Relaxed point defects in HfN2Mg (P3m1)

Each is one defect in a periodic cell, named by the atoms that it adds and removes. Nearby atoms may have rearranged, and its site needn't be the most stable one. Unless it was free, the lattice is the bulk crystal's, which may come from another functional.

One interstitial H atom (HHf9Mg9N18), relaxed in r2SCAN with the lattice free:
37
Lattice="4.9264 2.7979 -5.492 -0.0397 5.6654 5.492 4.8095 -2.777 5.3975" pbc="T T T"
Mg 3.269 1.889 -2.482
Mg 6.488 1.891 -2.492
Mg 4.812 4.755 -2.355
N 8.13 0.969 -1.451
N 1.631 0.949 -1.409
N 4.876 0.967 -1.416
N 3.237 3.774 -1.387
N 6.51 3.774 -1.411
N 4.874 6.609 -1.387
Hf 3.23 0.026 -0.023
Hf 6.48 0.025 -0.046
Hf 4.884 2.832 0.007
Hf 6.514 5.654 0.007
Hf 3.246 5.659 0.052
N 6.534 1.893 0.949
N 3.238 1.89 0.979
N 4.896 4.706 0.994
H 0.927 1.356 1.453
Mg 4.815 -0.889 2.944
Mg 3.203 1.937 3
Mg 6.427 1.967 2.953
Mg 1.596 4.726 3.01
Mg 8.034 4.75 2.953
Mg 4.819 4.751 3.012
N 4.823 0.977 4.041
N 6.446 3.811 4.043
N 3.198 3.795 4.076
Hf 6.496 0.114 5.297
Hf 9.673 5.617 5.297
Hf 3.188 0.05 5.411
Hf 4.816 2.878 5.446
N 3.225 1.897 6.441
N 6.457 1.916 6.398
N 4.837 4.74 6.428
N 8.093 4.749 6.398
N 4.89 -0.933 6.512
N 1.58 4.752 6.471
